Relaxed structures: C2/m Zn2V2O7(110) on R3m MoS2(0001)

3 cells of Zn2V2O7(110) on 9 of MoS2(0001), with [1-10] along [10-10]; the film is strained by +3.9% and −3.4% in the plane and +0.4% along its normal. The learned potential PET-MAD placed the film on the substrate, for up to three pairs of terminations. DFT then relaxed up to 6 Å on each side of the interface, with the rest of the substrate held and the rest of the film rigid, and the same atoms of each slab alone.

The interface (36 Mo, 84 O, 72 S, 24 V and 24 Zn atoms), relaxed in r2SCAN+rVV10:
240
Lattice="0 5.5037 0 -14.299 -2.7519 0 0 0 57.6" pbc="T T F"
S -12.712 -1.825 6.891
S -9.535 -1.825 6.891
S -11.123 0.926 6.891
S -7.946 0.926 6.891
S -4.768 0.926 6.891
S -1.591 0.926 6.891
S -6.357 3.678 6.891
S -3.18 3.678 6.891
S -0.002 3.678 6.891
Mo -12.713 0.009 8.445
Mo -9.535 0.008 8.445
Mo -6.358 0.008 8.445
Mo -3.18 0.009 8.445
Mo -0.003 0.009 8.445
Mo -11.124 2.76 8.445
Mo -7.946 2.76 8.445
Mo -4.769 2.76 8.445
Mo -1.591 2.76 8.445
S -12.712 -1.824 9.999
S -9.535 -1.824 9.999
S -11.123 0.928 9.999
S -7.946 0.927 9.999
S -4.768 0.927 9.999
S -1.591 0.928 9.999
S -6.357 3.679 9.999
S -3.179 3.679 9.999
S -0.002 3.679 9.999
S -12.71 0 13.034
S -9.533 0 13.034
S -6.355 0 13.034
S -3.178 0 13.034
S 0 0 13.034
S -11.121 2.752 13.034
S -7.944 2.752 13.034
S -4.766 2.752 13.034
S -1.589 2.752 13.034
Mo -11.121 -0.917 14.588
Mo -7.944 -0.917 14.588
Mo -4.766 -0.917 14.588
Mo -12.71 1.835 14.588
Mo -9.533 1.835 14.588
Mo -6.355 1.835 14.588
Mo -3.178 1.835 14.588
Mo 0 1.835 14.588
Mo -1.589 4.586 14.588
S -12.71 0 16.143
S -9.533 0 16.143
S -6.355 0 16.143
S -3.178 0 16.143
S 0 0 16.143
S -11.121 2.752 16.143
S -7.944 2.752 16.143
S -4.766 2.752 16.143
S -1.589 2.752 16.143
S -11.121 -0.917 19.237
S -7.944 -0.917 19.237
S -4.766 -0.917 19.237
S -12.71 1.835 19.237
S -9.533 1.835 19.237
S -6.355 1.835 19.237
S -3.178 1.835 19.237
S 0 1.835 19.237
S -1.589 4.586 19.237
Mo -12.71 -1.835 20.791
Mo -9.533 -1.835 20.791
Mo -11.121 0.917 20.791
Mo -7.944 0.917 20.791
Mo -4.766 0.917 20.791
Mo -1.589 0.917 20.791
Mo -6.355 3.669 20.791
Mo -3.178 3.669 20.791
Mo 0 3.669 20.791
S -11.121 -0.917 22.346
S -7.944 -0.917 22.346
S -4.766 -0.917 22.346
S -12.71 1.835 22.346
S -9.533 1.835 22.346
S -6.355 1.835 22.346
S -3.178 1.835 22.346
S 0 1.835 22.346
S -1.589 4.586 22.346
S -11.13 0.905 25.347
S -9.52 3.66 25.349
S -12.733 -1.839 25.372
S -7.924 0.915 25.37
S -4.753 0.923 25.415
S -1.596 0.924 25.426
S -6.337 3.673 25.396
S -3.17 3.672 25.433
S -0.021 3.668 25.41
Mo -12.706 -0.004 26.925
Mo -9.53 -0.006 26.898
Mo -11.119 2.748 26.892
Mo -7.943 2.748 26.924
Mo -6.356 0.003 26.951
Mo -3.177 0.004 26.981
Mo -1.586 2.75 26.99
Mo -14.295 2.75 26.96
Mo -4.77 2.757 26.97
S -11.104 0.921 28.437
S -12.676 -1.839 28.48
S -14.266 0.916 28.521
S -7.971 0.914 28.48
S -4.78 0.925 28.514
S -1.577 0.907 28.533
S -9.544 3.662 28.453
S -6.378 3.673 28.508
S -3.186 3.671 28.541
O -6.551 1.737 31.223
O -1.736 2.681 31.234
O -11.341 0.797 31.33
O -13.935 -2.075 31.406
O -4.403 -0.241 31.398
O -9.155 -1.127 31.45
Zn -12.904 1.844 31.931
Zn -8.092 2.783 31.898
Zn -3.321 3.696 31.854
V -5.33 0.988 32.128
V -10.089 0.079 32.207
V -0.558 1.898 32.154
O -4.351 2.229 32.841
O -9.12 1.335 32.92
O -13.896 0.361 32.951
O -6.159 0.192 33.444
O -1.45 1.047 33.389
O -10.895 -0.742 33.516
O -12.29 2.354 33.717
O -7.483 3.262 33.7
O -2.763 4.131 33.712
V -11.562 -1.927 34.612
V -6.779 -0.988 34.575
V -2.052 -0.09 34.568
Zn -8.719 1.69 34.925
Zn -3.928 2.65 34.853
Zn -13.526 0.742 34.957
O -7.883 -0.052 35.443
O -3.136 0.895 35.404
O -5.381 3.964 35.437
O -0.64 4.92 35.432
O -12.648 -0.984 35.493
O -10.172 3.013 35.48
O -12.534 1.953 36.313
O -7.748 2.895 36.302
O -2.971 3.842 36.309
O -10.115 0.466 36.441
O -5.352 1.383 36.444
O -0.583 2.33 36.398
Zn -13.999 -2.217 36.863
Zn -9.233 -1.3 36.863
Zn -4.467 -0.382 36.863
V -11.168 1.488 37.261
V -6.402 2.405 37.261
V -1.635 3.323 37.261
O -10.407 2.724 38.163
O -5.64 3.641 38.163
O -0.874 4.558 38.163
O -11.881 0.416 38.442
O -7.115 1.333 38.442
O -2.348 2.25 38.442
O -13.358 -1.89 38.723
O -8.592 -0.972 38.723
O -3.825 -0.055 38.723
V -12.596 -0.654 39.625
V -7.83 0.263 39.625
V -3.063 1.18 39.625
Zn -9.766 3.051 40.024
Zn -5 3.968 40.024
Zn -0.233 4.886 40.024
O -13.646 0.393 40.437
O -8.88 1.31 40.437
O -4.114 2.227 40.437
O -11.215 -1.11 40.577
O -6.449 -0.193 40.577
O -1.682 0.724 40.577
O -13.518 -2.13 41.359
O -8.752 -1.213 41.359
O -3.986 -0.296 41.359
O -11.085 1.872 41.498
O -6.319 2.789 41.498
O -1.552 3.706 41.498
Zn -10.202 0.129 41.913
Zn -5.435 1.046 41.913
Zn -0.669 1.964 41.913
V -12.137 2.917 42.312
V -7.37 3.834 42.312
V -2.604 4.751 42.312
O -11.376 -1.351 43.213
O -6.609 -0.434 43.213
O -1.843 0.483 43.213
O -12.85 1.844 43.492
O -8.084 2.762 43.492
O -3.317 3.679 43.492
O -9.56 0.456 43.773
O -4.794 1.374 43.773
O -0.028 2.291 43.773
V -13.565 0.774 44.675
V -8.798 1.692 44.675
V -4.032 2.609 44.675
Zn -10.734 -1.024 45.074
Zn -5.968 -0.107 45.074
Zn -1.202 0.811 45.074
O -9.848 2.739 45.487
O -5.082 3.656 45.487
O -0.316 4.573 45.487
O -12.196 0.302 45.601
O -7.43 1.219 45.601
O -2.663 2.136 45.601
O -12.081 -2.259 46.525
O -7.315 -1.341 46.525
O -2.548 -0.424 46.525
O -9.783 0.169 46.485
O -5.017 1.086 46.485
O -0.25 2.004 46.485
Zn -11.244 1.498 47.046
Zn -6.478 2.415 47.046
Zn -1.712 3.333 47.046
V -13.157 -1.277 47.375
V -8.391 -0.36 47.375
V -3.624 0.558 47.375
O -12.413 0.015 48.186
O -7.646 0.932 48.186
O -2.88 1.85 48.186
O -13.779 -2.377 48.56
O -9.013 -1.46 48.56
O -4.246 -0.543 48.56
O -10.817 1.927 49.07
O -6.051 2.844 49.07
O -1.284 3.761 49.07
V -9.863 3.167 49.825
V -5.096 4.084 49.825
V -0.33 5.001 49.825
Zn -11.857 0.448 50.025
Zn -7.09 1.365 50.025
Zn -2.324 2.283 50.025
O -10.82 -1.135 50.559
O -6.054 -0.218 50.559
O -1.287 0.699 50.559
O -13.41 1.479 50.705
O -8.644 2.396 50.705
O -3.877 3.314 50.705

The strained slab of C2/m Zn2V2O7(110) alone (84 O, 24 V and 24 Zn atoms), relaxed in r2SCAN+rVV10:
132
Lattice="0 5.5037 0 -14.299 -2.7519 0 0 0 33.6" pbc="T T F"
O -11.318 0.82 7.055
O -6.545 1.744 7.056
O -1.785 2.655 7.06
O -13.927 -2.074 7.223
O -9.158 -1.156 7.218
O -4.39 -0.238 7.222
Zn -12.871 1.85 7.743
Zn -8.103 2.769 7.741
Zn -3.339 3.684 7.746
V -10.102 0.058 7.951
V -5.335 0.976 7.954
V -0.571 1.892 7.955
O -13.909 0.374 8.718
O -9.142 1.291 8.713
O -4.376 2.206 8.725
O -10.953 -0.791 9.226
O -6.196 0.124 9.22
O -1.423 1.046 9.232
O -12.296 2.297 9.565
O -7.534 3.212 9.568
O -2.765 4.133 9.567
V -11.566 -1.923 10.399
V -6.803 -1.005 10.399
V -2.034 -0.09 10.402
Zn -13.486 0.786 10.733
Zn -8.718 1.707 10.728
Zn -3.959 2.615 10.74
O -12.646 -0.957 11.259
O -7.881 -0.035 11.258
O -3.112 0.874 11.267
O -10.165 3.059 11.271
O -5.4 3.983 11.269
O -0.633 4.891 11.273
O -5.344 1.403 12.249
O -12.519 1.983 12.152
O -7.752 2.904 12.154
O -2.989 3.813 12.154
O -10.111 0.481 12.255
O -0.578 2.315 12.255
Zn -13.995 -2.213 12.695
Zn -9.229 -1.296 12.695
Zn -4.463 -0.379 12.695
V -11.164 1.492 13.093
V -6.397 2.409 13.093
V -1.631 3.326 13.093
O -10.402 2.727 13.995
O -5.636 3.645 13.995
O -0.87 4.562 13.995
O -11.877 0.419 14.274
O -7.11 1.336 14.274
O -2.344 2.254 14.274
O -13.353 -1.886 14.555
O -8.587 -0.969 14.555
O -3.821 -0.051 14.555
V -12.592 -0.651 15.457
V -7.825 0.266 15.457
V -3.059 1.184 15.457
Zn -9.761 3.055 15.856
Zn -4.995 3.972 15.856
Zn -0.229 4.889 15.856
O -13.642 0.396 16.269
O -8.875 1.314 16.269
O -4.109 2.231 16.269
O -11.211 -1.107 16.409
O -6.444 -0.189 16.409
O -1.678 0.728 16.409
O -13.514 -2.127 17.191
O -8.748 -1.21 17.191
O -3.981 -0.292 17.191
O -11.081 1.875 17.33
O -6.314 2.792 17.33
O -1.548 3.71 17.33
Zn -10.197 0.133 17.745
Zn -5.431 1.05 17.745
Zn -0.665 1.967 17.745
V -12.132 2.92 18.143
V -7.366 3.838 18.143
V -2.6 4.755 18.143
O -11.371 -1.348 19.044
O -6.605 -0.43 19.044
O -1.838 0.487 19.044
O -12.845 1.848 19.324
O -8.079 2.765 19.324
O -3.313 3.682 19.324
O -9.556 0.46 19.605
O -4.79 1.377 19.605
O -0.023 2.295 19.605
V -13.56 0.778 20.507
V -8.794 1.695 20.507
V -4.028 2.612 20.507
Zn -10.73 -1.02 20.906
Zn -5.964 -0.103 20.906
Zn -1.197 0.814 20.906
O -9.844 2.742 21.319
O -5.078 3.659 21.319
O -0.311 4.577 21.319
O -12.192 0.305 21.433
O -7.426 1.223 21.433
O -2.659 2.14 21.433
O -9.779 0.173 22.317
O -5.012 1.09 22.317
O -0.246 2.007 22.317
O -12.077 -2.255 22.357
O -7.31 -1.338 22.357
O -2.544 -0.42 22.357
Zn -11.24 1.501 22.878
Zn -6.474 2.419 22.878
Zn -1.707 3.336 22.878
V -13.153 -1.273 23.206
V -8.386 -0.356 23.206
V -3.62 0.561 23.206
O -12.408 0.019 24.017
O -7.642 0.936 24.017
O -2.876 1.853 24.017
O -13.774 -2.374 24.392
O -9.008 -1.456 24.392
O -4.242 -0.539 24.392
O -10.813 1.93 24.901
O -6.046 2.848 24.901
O -1.28 3.765 24.901
V -9.858 3.17 25.657
V -5.092 4.087 25.657
V -0.326 5.005 25.657
Zn -11.852 0.452 25.857
Zn -7.086 1.369 25.857
Zn -2.32 2.286 25.857
O -10.815 -1.132 26.391
O -6.049 -0.215 26.391
O -1.283 0.703 26.391
O -13.406 1.483 26.537
O -8.639 2.4 26.537
O -3.873 3.317 26.537
